Relaxed structures from a DFT study of these cases:
- an inhibitor layer of pyridine (bound by pyridine + H* → C5H6N*) on amorphous WO3 with 4.1 OH per nm² (a model of tungsten's native oxide)
- a full inhibitor layer of pyridine (bound by pyridine + H* → C5H6N*) on amorphous WO3 with 4.1 OH per nm² (a model of tungsten's native oxide)

They can include metastable forms and reference structures, such as a clean host or a free molecule. Learned potentials proposed many of the starting structures, and made any amorphous part.

A slab (C5H11NO75W24), relaxed in r2SCAN+rVV10 with the first 41 atoms held:
116
Lattice="13 0 0 -6.5 11.2583 0 0 0 30" pbc="T T F"
O 9.265 6.312 6
O 4.03 7.802 6.834
O 5.083 1.396 6.901
O 6.802 7.093 6.995
W 8.525 6.497 7.505
O 9.619 2.319 7.848
W 5.19 7.299 7.954
O -4.59 11.031 8.09
O 8.461 4.839 8.161
O -3.351 7.589 8.39
W 5.209 1.922 8.495
O -0.436 8.037 8.541
O 4.078 3.421 8.591
O 6.772 2.964 8.651
O 0 2.267 8.779
O 4.562 5.848 8.786
O 1.914 5.646 9.039
W 8.707 3.062 9.056
O 5.324 8.605 9.173
O 6.236 0.538 9.312
O -2.498 9.727 9.434
O 3.776 1.086 9.534
O 7.17 6.813 9.628
W -1.751 8.041 9.59
W 3.143 4.679 9.686
W -3.952 10.958 9.659
O -5.116 9.355 10.006
O -2.032 6.262 10.066
O 8.383 1.628 10.191
O 9.856 3.882 10.182
O 2.038 3.284 10.321
W 0.402 2.379 10.408
O 1.269 0.734 10.642
W 6.707 8.163 10.662
O -0.513 4.042 10.75
W 7.045 0.512 11.014
O 11.819 1.503 11.228
O 2.555 7.682 11.188
O 1.342 10.29 11.179
O 3.686 5.254 11.291
O -0.996 8.367 11.286
O 5.687 9.831 11.326
W -1.936 4.931 11.445
O 5.278 7.284 11.632
O 5.351 0.172 11.719
O -3.518 10.404 11.782
O 9.233 5.731 12.03
O 7.745 7.888 12.198
W 5.122 11.236 12.226
O -1.019 6.109 12.442
W 3.583 7.029 12.357
O 7.26 1.602 12.515
O 3.243 1.717 12.589
O 3.471 10.96 12.725
O 10.633 3.734 12.77
W 3.889 0.181 12.921
O 0.628 2.825 12.863
W -0.727 8.156 13.173
W 8.734 6.805 13.36
O -2.725 7.694 13.424
O 1 8.642 13.35
O 2.373 6.003 13.474
O 3.606 8.443 13.553
O -1.374 9.693 13.667
O 6.112 11.219 13.682
O 4.648 5.858 14.116
O 7.254 5.876 14.054
O 5.257 0.92 14.257
O 8.596 2.938 14.282
O 6.026 3.522 14.286
W 6.751 1.931 14.368
W 2.401 9.75 14.414
O 1.4 11.191 14.424
W 0.7 3.257 14.543
O -3.756 10.938 14.496
O 10.917 1.769 14.671
O 2.583 3.492 14.734
W 10.126 3.712 14.683
O 9.696 5.472 14.65
O -0.919 4.079 14.78
O -0.601 7.153 14.836
O 8.172 8.232 14.825
H -1.392 6.607 14.976
W 3.091 5.299 15.103
O 3.96 10.458 15.335
H 0.481 5.812 15.379
O 0.399 1.788 15.512
O 1.098 5.057 15.529
W 6.097 5.436 15.47
W -4.681 9.833 15.587
W 11.735 0.504 15.664
O 1.844 8.934 15.831
O 7.12 1.839 16.122
O 6.698 10.497 16.131
O 4.442 4.641 16.182
H 2.345 7.544 16.164
O 2.887 6.705 16.26
O 6.114 6.902 16.327
H 7.248 3.443 16.546
O 10.122 3.495 16.536
H -1.305 10.6 16.542
O 7.171 4.437 16.59
H 7.096 0.6 16.961
H 10.485 2.733 17.026
O -3.72 9.623 16.983
O 11.286 1.035 17.237
C -0.585 10.18 17.233
N 0.497 10.924 17.487
H -1.618 8.365 17.627
C -0.732 8.947 17.835
C 1.479 10.514 18.297
H 2.325 11.182 18.401
C 0.267 8.499 18.689
C 1.386 9.29 18.925
H 0.18 7.53 19.164
H 2.187 8.958 19.571
